Relaxed structures from a DFT study of Si on Ga's site at the perfect basal screw dislocation in GaN (P63mc)

They can include metastable forms and reference structures, such as a clean host or a free molecule. Learned potentials proposed many of the starting structures, and made any amorphous part.

The defect in the dipole's cell (Ga287N288Si, charge +1), relaxed in r2SCAN:
576
Lattice="16.6421 -15.5336 1.5917 16.5744 15.5336 -1.592 0 0 12.7345" pbc="T T T"
N 23.269 7.447 -0.682
Ga 10.366 8.083 -0.627
N 12.207 7.452 -0.475
Ga 21.43 8.097 -0.514
N 21.438 10.046 -0.495
Ga 12.21 10.673 -0.49
N 21.435 4.874 -0.4
Ga 12.22 5.5 -0.417
N 17.74 7.459 -0.407
Ga 15.899 8.092 -0.4
N 15.901 10.044 -0.404
Ga 17.74 10.681 -0.397
N 15.908 4.865 -0.313
Ga 17.742 5.509 -0.323
N 17.733 12.633 -0.324
Ga 15.896 13.267 -0.3
N 12.205 2.263 -0.184
Ga 21.405 2.925 -0.235
N 17.73 2.274 -0.136
Ga 15.895 2.915 -0.146
N 15.93 -0.318 0.136
Ga 17.757 0.327 0.112
N 21.453 -0.319 0.205
Ga 12.241 0.319 0.18
N 3.855 2.275 0.209
N 26.115 2.306 0.195
Ga 29.722 2.924 0.213
N 17.768 -2.903 0.324
Ga 15.928 -2.268 0.299
Ga 23.258 0.339 0.286
N 12.245 -2.919 0.39
Ga 21.46 -2.273 0.419
N 10.43 -0.323 0.377
Ga 10.413 -2.266 0.532
N 23.3 -2.891 0.627
Ga 7.609 2.905 0.563
N 7.612 4.855 0.612
Ga 26.05 5.476 0.631
N 10.404 -5.504 0.653
Ga 23.307 -4.85 0.655
N 27.013 -5.495 0.938
Ga 6.703 -4.849 0.938
N 9.43 7.445 0.95
Ga 24.204 8.086 0.885
N 6.692 -2.895 0.965
N 24.227 4.852 0.989
Ga 9.443 5.49 0.965
Ga 27.017 -2.263 1.053
Ga 24.191 2.925 1.063
N 20.502 7.462 1.092
Ga 13.135 8.088 1.123
N 13.138 10.04 1.106
Ga 20.505 10.682 1.114
N 28.851 -2.905 1.197
Ga 4.856 -2.27 1.175
N 27.024 -0.305 1.194
N 9.392 2.249 1.244
N 13.148 4.861 1.199
Ga 20.499 5.515 1.19
N 14.976 7.455 1.192
Ga 18.661 8.097 1.178
N 18.666 10.047 1.185
Ga 14.977 10.675 1.19
Ga 6.644 0.352 1.318
N 18.667 4.872 1.276
Ga 14.983 5.504 1.265
N 14.975 12.627 1.276
Ga 18.659 13.269 1.276
N 4.837 -0.319 1.39
N 32.527 -0.314 1.449
Ga 28.843 0.317 1.409
N 20.471 2.274 1.39
Ga 13.137 2.913 1.399
Ga 18.644 2.922 1.435
Ga 1.145 0.328 1.478
N 14.971 2.271 1.461
N 14.968 -13.259 1.716
N 18.687 -0.316 1.73
Ga 15 0.322 1.711
Ga 20.508 0.337 1.746
Ga 18.675 -12.611 1.753
N 13.176 -0.323 1.788
N 28.808 2.26 1.788
Ga 4.792 2.927 1.841
N 18.694 -10.662 1.913
Ga 15.016 -10.028 1.922
N 15.007 -2.911 1.907
Ga 18.69 -2.267 1.908
Ga 27 2.918 1.935
N 13.173 -10.671 1.988
Ga 20.533 -10.021 2
N 15.004 -8.082 1.992
Ga 18.693 -7.439 2.009
N 18.696 -5.488 1.999
Ga 15.007 -4.859 1.993
N 20.53 -2.901 2.012
Ga 13.17 -2.271 1.955
N 24.296 -0.308 2.019
Ga 9.445 0.321 1.96
N 6.587 2.243 2.026
N 20.532 -8.072 2.095
Ga 13.165 -7.451 2.059
N 13.168 -5.505 2.073
Ga 20.536 -4.856 2.072
N 9.47 -8.114 2.223
N 9.464 -2.907 2.166
Ga 24.247 -2.26 2.229
N 27 4.85 2.174
Ga 6.662 5.49 2.193
Ga 24.235 -7.449 2.301
N 24.242 -5.49 2.268
Ga 9.473 -4.854 2.258
N 7.638 -5.498 2.508
Ga 26.08 -4.857 2.516
Ga 7.641 -2.254 2.546
N 23.271 7.444 2.498
N 26.072 -2.9 2.604
N 10.389 4.852 2.597
Ga 23.267 5.499 2.596
Ga 10.366 8.082 2.555
N 12.207 7.452 2.708
Ga 21.431 8.096 2.668
N 21.438 10.046 2.688
Ga 12.211 10.666 2.694
N 3.922 -2.9 2.766
Ga 29.78 -2.275 2.819
N 7.687 -0.312 2.757
Ga 26.052 0.31 2.815
N 23.2 2.246 2.756
Ga 10.378 2.908 2.834
N 21.432 4.877 2.78
Ga 12.22 5.5 2.766
N 17.74 7.459 2.776
Ga 15.899 8.091 2.784
N 15.902 10.042 2.78
Ga 17.741 10.681 2.786
Ga 21.395 2.929 2.942
N 15.907 4.865 2.871
Ga 17.74 5.509 2.861
N 17.736 12.632 2.86
Ga 15.898 13.264 2.884
N 2.073 -0.314 3.044
N 29.779 -0.323 2.98
Ga 3.9 0.34 3.03
N 12.206 2.264 3.001
N 17.726 2.274 3.05
Ga 15.893 2.915 3.039
Ga 31.607 0.321 3.063
N 17.744 -13.259 3.319
Ga 15.914 -12.618 3.33
N 15.929 -0.318 3.32
Ga 17.756 0.328 3.296
N 21.448 -0.319 3.388
Ga 12.241 0.319 3.364
N 3.854 2.275 3.391
Ga 29.743 2.912 3.39
N 15.931 -10.67 3.499
Ga 17.771 -10.025 3.51
N 17.768 -2.903 3.508
Ga 15.928 -2.268 3.483
Ga 23.25 0.346 3.459
N 25.997 2.249 3.506
N 21.461 -10.656 3.593
Ga 12.258 -10.026 3.609
N 17.767 -8.076 3.593
Ga 15.929 -7.441 3.585
N 15.931 -5.493 3.587
Ga 17.77 -4.854 3.582
N 12.245 -2.921 3.573
Ga 21.46 -2.273 3.603
N 10.43 -0.324 3.561
N 12.239 -8.084 3.661
Ga 21.464 -7.443 3.702
N 21.468 -5.488 3.681
Ga 12.243 -4.867 3.672
Ga 10.414 -2.267 3.716
Ga 7.608 2.904 3.747
Ga 10.399 -7.454 3.809
N 10.403 -5.506 3.834
Ga 23.307 -4.851 3.838
N 23.299 -2.891 3.811
N 7.611 4.854 3.796
Ga 26.05 5.493 3.814
N 23.301 -8.089 3.871
N 27.013 -5.497 4.12
Ga 6.702 -4.846 4.122
N 6.691 -2.893 4.147
Ga 9.443 5.49 4.148
N 9.43 7.445 4.133
Ga 24.202 8.09 4.069
Ga 27.023 -2.275 4.238
Ga 24.212 2.909 4.221
N 24.222 4.853 4.17
N 20.503 7.462 4.275
Ga 13.136 8.084 4.307
N 13.14 10.035 4.291
Ga 20.506 10.682 4.297
N 28.854 -2.917 4.383
Ga 4.855 -2.269 4.358
N 27.037 -0.324 4.391
N 9.392 2.249 4.427
N 13.149 4.86 4.383
Ga 14.984 5.503 4.45
Ga 20.499 5.516 4.374
N 14.977 7.454 4.377
Ga 18.662 8.096 4.361
N 18.666 10.046 4.37
Ga 14.979 10.673 4.374
Ga 6.643 0.352 4.502
N 18.667 4.872 4.459
N 14.977 12.624 4.46
Ga 18.66 13.268 4.461
N 4.835 -0.318 4.574
N 32.534 -0.318 4.636
Ga 28.85 0.312 4.591
N 14.972 2.271 4.647
N 20.472 2.275 4.573
Ga 13.137 2.912 4.583
Ga 18.645 2.922 4.62
Ga 1.148 0.328 4.663
N 14.995 -13.265 4.91
Ga 18.674 -12.612 4.935
N 18.687 -0.316 4.914
Ga 15 0.322 4.895
Ga 20.507 0.338 4.93
N 13.176 -0.323 4.971
N 28.803 2.257 4.967
Ga 4.79 2.926 5.025
N 18.693 -10.662 5.096
Ga 15.015 -10.03 5.107
N 15.008 -2.909 5.091
Ga 13.17 -2.272 5.138
Ga 18.69 -2.267 5.092
Ga 9.445 0.321 5.144
Ga 26.983 2.906 5.132
N 13.177 -10.677 5.173
Ga 20.532 -10.021 5.183
N 15.006 -8.082 5.177
Ga 13.169 -7.444 5.247
Ga 18.692 -7.439 5.192
N 18.696 -5.488 5.183
Ga 15.008 -4.857 5.178
N 20.53 -2.901 5.196
N 24.299 -0.311 5.201
N 6.586 2.243 5.209
N 20.531 -8.072 5.279
N 13.17 -5.499 5.259
Ga 20.536 -4.856 5.256
N 9.464 -2.907 5.349
N 9.465 -8.093 5.415
Ga 9.472 -4.855 5.441
Ga 24.248 -2.261 5.412
N 26.993 4.845 5.361
Ga 6.661 5.489 5.377
Ga 24.234 -7.45 5.485
N 24.241 -5.492 5.452
N 7.635 -5.493 5.692
Ga 26.079 -4.863 5.699
Ga 7.641 -2.254 5.729
N 23.27 7.445 5.681
Ga 10.366 8.08 5.739
N 26.071 -2.908 5.787
N 10.389 4.852 5.781
Ga 23.269 5.496 5.773
N 3.922 -2.9 5.95
N 7.687 -0.311 5.94
N 23.203 2.246 5.939
N 12.208 7.451 5.892
Ga 21.432 8.095 5.853
N 21.437 10.046 5.873
Ga 12.214 10.662 5.878
Ga 29.784 -2.278 6.001
Ga 26.053 0.308 5.992
Ga 10.378 2.908 6.017
N 21.432 4.877 5.963
Ga 12.221 5.499 5.95
Ga 17.743 5.509 6.046
N 17.741 7.458 5.961
Ga 15.9 8.091 5.969
N 15.902 10.042 5.965
Ga 17.741 10.68 5.971
N 17.735 12.632 6.045
Ga 21.402 2.93 6.124
N 15.909 4.865 6.055
Ga 15.898 13.264 6.068
N 2.074 -0.315 6.231
N 29.786 -0.326 6.165
Ga 3.9 0.34 6.215
Ga 31.612 0.319 6.246
N 12.205 2.263 6.184
N 17.732 2.275 6.237
Ga 15.896 2.915 6.224
N 17.752 -13.26 6.507
Ga 15.924 -12.619 6.517
N 15.93 -0.318 6.505
Ga 12.24 0.318 6.548
Ga 17.757 0.328 6.481
N 21.451 -0.319 6.571
Ga 23.25 0.354 6.631
N 3.854 2.275 6.577
Ga 29.741 2.911 6.565
N 15.935 -10.671 6.684
Ga 17.773 -10.025 6.694
N 17.768 -2.903 6.692
Ga 15.929 -2.267 6.667
N 10.429 -0.324 6.745
N 26.001 2.242 6.75
N 21.46 -10.657 6.776
Ga 12.252 -10.033 6.788
N 12.238 -8.087 6.844
N 17.769 -8.076 6.777
Ga 15.931 -7.442 6.769
N 15.932 -5.493 6.771
Ga 17.771 -4.854 6.766
N 12.245 -2.918 6.758
Ga 21.46 -2.273 6.787
Ga 21.463 -7.443 6.885
N 21.468 -5.488 6.864
Ga 12.243 -4.863 6.857
Ga 10.413 -2.267 6.9
Ga 7.608 2.904 6.93
Ga 10.4 -7.448 6.995
N 10.404 -5.5 7.02
Ga 23.307 -4.851 7.022
N 23.3 -2.889 6.996
N 7.612 4.854 6.979
Ga 26.049 5.493 6.991
N 23.3 -8.089 7.055
N 27.014 -5.498 7.304
Ga 6.701 -4.845 7.306
N 6.691 -2.892 7.332
Ga 9.443 5.49 7.332
N 9.43 7.445 7.318
Ga 24.202 8.09 7.251
Ga 27.027 -2.289 7.413
Ga 24.215 2.911 7.403
N 24.222 4.856 7.355
Ga 4.855 -2.269 7.542
N 20.505 7.461 7.46
Ga 13.137 8.084 7.491
Ga 18.663 8.096 7.546
N 13.14 10.035 7.476
Ga 20.506 10.682 7.481
N 28.859 -2.92 7.567
N 27.05 -0.337 7.56
N 9.392 2.249 7.611
N 13.149 4.86 7.567
N 18.67 4.871 7.644
Ga 14.984 5.502 7.633
Ga 20.503 5.514 7.558
N 14.978 7.454 7.56
N 18.666 10.046 7.554
Ga 14.978 10.674 7.558
N 14.974 12.627 7.644
Ga 18.66 13.268 7.645
Ga 6.644 0.351 7.685
N 4.836 -0.318 7.758
N 32.532 -0.317 7.824
Ga 1.147 0.327 7.848
Ga 28.858 0.311 7.768
N 14.972 2.271 7.83
N 20.488 2.276 7.763
Ga 13.137 2.912 7.766
Ga 18.656 2.921 7.806
N 14.994 -13.266 8.095
Ga 18.674 -12.613 8.123
N 18.691 -0.315 8.098
Ga 15.001 0.322 8.079
Ga 20.513 0.338 8.116
N 13.176 -0.323 8.156
N 28.806 2.255 8.154
Ga 4.792 2.926 8.209
N 18.694 -10.663 8.281
Ga 15.015 -10.031 8.289
N 15.008 -2.909 8.275
Ga 13.17 -2.271 8.323
Ga 18.691 -2.267 8.276
Ga 9.445 0.321 8.328
Ga 26.995 2.91 8.334
N 13.177 -10.679 8.355
Ga 20.532 -10.021 8.367
N 15.006 -8.083 8.361
Ga 13.168 -7.446 8.427
Ga 18.693 -7.439 8.376
N 13.17 -5.5 8.443
N 18.696 -5.488 8.367
Ga 15.008 -4.858 8.361
Ga 20.536 -4.855 8.44
N 20.531 -2.9 8.38
N 24.309 -0.306 8.394
N 6.587 2.243 8.393
N 20.532 -8.072 8.463
N 9.464 -2.908 8.534
N 26.995 4.848 8.541
N 9.465 -8.093 8.601
N 24.241 -5.492 8.636
Ga 9.473 -4.856 8.626
Ga 24.248 -2.266 8.597
Ga 6.662 5.489 8.561
Ga 24.234 -7.451 8.668
N 7.635 -5.493 8.875
Ga 26.08 -4.865 8.882
Ga 7.641 -2.255 8.914
N 23.273 7.446 8.866
Ga 10.366 8.082 8.923
N 26.073 -2.908 8.968
N 10.389 4.853 8.964
Ga 23.271 5.497 8.957
Ga 21.433 8.096 9.037
N 3.923 -2.9 9.134
N 7.687 -0.312 9.125
Ga 26.067 0.25 9.15
N 23.247 2.252 9.148
N 21.438 4.875 9.149
Ga 12.22 5.5 9.134
N 12.207 7.452 9.076
N 17.741 7.458 9.144
N 15.901 10.044 9.149
N 21.438 10.046 9.057
Ga 12.213 10.663 9.062
Ga 29.78 -2.275 9.186
Ga 10.378 2.908 9.201
N 15.909 4.865 9.239
Ga 17.743 5.508 9.229
Ga 15.9 8.092 9.152
Ga 17.741 10.681 9.154
N 17.734 12.632 9.229
Ga 21.426 2.926 9.313
Ga 15.897 13.265 9.252
N 2.075 -0.315 9.415
N 29.777 -0.315 9.356
Ga 3.901 0.34 9.399
Ga 31.607 0.319 9.433
N 12.205 2.263 9.368
N 17.733 2.274 9.418
Ga 15.897 2.915 9.407
N 17.745 -13.26 9.694
Ga 15.915 -12.621 9.705
N 15.931 -0.318 9.688
Ga 12.24 0.319 9.732
Ga 17.759 0.328 9.664
Ga 29.724 2.918 9.746
N 21.46 -0.316 9.754
Ga 23.264 0.353 9.837
N 3.855 2.275 9.76
N 15.933 -10.673 9.869
Ga 17.772 -10.026 9.878
Ga 17.771 -4.854 9.95
N 12.245 -2.921 9.942
N 17.768 -2.903 9.876
Ga 15.929 -2.268 9.851
N 10.43 -0.324 9.928
N 21.461 -10.656 9.96
Ga 12.254 -10.031 9.964
N 12.24 -8.088 10.027
N 17.768 -8.077 9.961
Ga 15.93 -7.442 9.952
N 15.931 -5.494 9.955
N 21.469 -5.488 10.048
Ga 12.242 -4.867 10.041
Ga 21.463 -2.271 9.97
Ga 21.464 -7.443 10.069
Ga 10.413 -2.267 10.083
N 26.092 2.351 10.072
Ga 7.609 2.905 10.114
N 23.301 -8.089 10.239
Ga 10.399 -7.456 10.181
N 10.402 -5.507 10.206
Ga 23.307 -4.851 10.207
N 23.301 -2.891 10.18
N 7.612 4.855 10.163
Ga 26.049 5.467 10.168
Ga 24.206 8.081 10.437
N 27.013 -5.496 10.489
Ga 6.702 -4.848 10.49
N 6.692 -2.894 10.516
N 24.22 4.867 10.546
Ga 9.443 5.491 10.516
N 9.431 7.445 10.502
Ga 27.023 -2.294 10.6
Ga 24.226 2.923 10.635
N 20.504 7.46 10.643
Ga 4.855 -2.269 10.726
N 27.031 -0.337 10.733
N 13.149 4.861 10.75
Ga 20.503 5.513 10.741
N 14.976 7.455 10.743
Ga 13.136 8.087 10.675
Ga 18.663 8.096 10.729
N 13.138 10.038 10.66
N 18.666 10.046 10.737
Ga 14.976 10.677 10.742
Ga 20.506 10.682 10.665
N 28.855 -2.918 10.75
N 9.392 2.249 10.794
N 18.67 4.871 10.827
Ga 14.983 5.503 10.816
N 14.969 12.632 10.827
Ga 18.659 13.269 10.828
N 4.837 -0.319 10.941
Ga 28.826 0.318 10.949
Ga 6.644 0.352 10.869
N 20.488 2.274 10.942
Ga 13.137 2.913 10.949
N 32.532 -0.316 11.006
Ga 1.147 0.328 11.031
N 14.971 2.271 11.012
Ga 18.655 2.921 10.986
N 14.972 -13.265 11.29
Ga 18.675 -12.612 11.305
N 13.176 -0.323 11.339
N 18.692 -0.315 11.281
Ga 15.001 0.322 11.262
Ga 20.514 0.336 11.297
N 28.662 2.322 11.349
Ga 4.792 2.927 11.392
N 13.178 -10.681 11.536
N 18.694 -10.662 11.464
Ga 15.019 -10.03 11.472
N 15.004 -8.084 11.545
Ga 15.007 -4.859 11.545
N 15.007 -2.911 11.458
Ga 13.17 -2.271 11.506
Ga 18.692 -2.267 11.459
Ga 9.445 0.321 11.511
Si 26.983 2.917 11.506
Ga 20.533 -10.021 11.551
N 20.532 -8.072 11.646
Ga 13.166 -7.451 11.612
Ga 18.693 -7.439 11.56
N 13.169 -5.506 11.628
N 18.696 -5.488 11.55
Ga 20.537 -4.855 11.623
N 20.531 -2.9 11.562
N 24.301 -0.306 11.572
N 6.587 2.243 11.577
N 9.464 -2.907 11.717
N 27.007 4.703 11.706
Ga 6.662 5.49 11.744
N 9.473 -8.119 11.793
N 24.242 -5.491 11.82
Ga 9.472 -4.854 11.808
Ga 24.248 -2.26 11.781
Ga 24.235 -7.45 11.852
N 7.639 -5.5 12.059
Ga 26.079 -4.86 12.069
Ga 7.641 -2.255 12.097
N 10.389 4.852 12.148
Ga 23.265 5.503 12.14
N 26.072 -2.903 12.156
N 3.922 -2.9 12.317
N 7.687 -0.312 12.308
Ga 26.063 0.314 12.324
N 23.22 2.243 12.33
Ga 29.776 -2.266 12.365
Ga 10.378 2.908 12.384
N 29.766 -0.299 12.52
N 2.075 -0.314 12.597
Ga 3.901 0.34 12.582
Ga 31.603 0.324 12.61
N 17.746 -13.259 12.874
Ga 15.919 -12.615 12.885
N 15.933 -10.669 13.052
N 21.461 -10.656 13.144
Ga 12.262 -10.051 13.146
Ga 17.773 -10.024 13.062
N 17.768 -8.076 13.144
Ga 15.93 -7.441 13.135
N 15.932 -5.494 13.138
Ga 17.771 -4.854 13.133
N 12.229 -8.109 13.211
N 21.469 -5.488 13.231
Ga 12.244 -4.863 13.223
Ga 21.464 -7.442 13.253
N 23.301 -8.088 13.423
Ga 10.4 -7.448 13.36
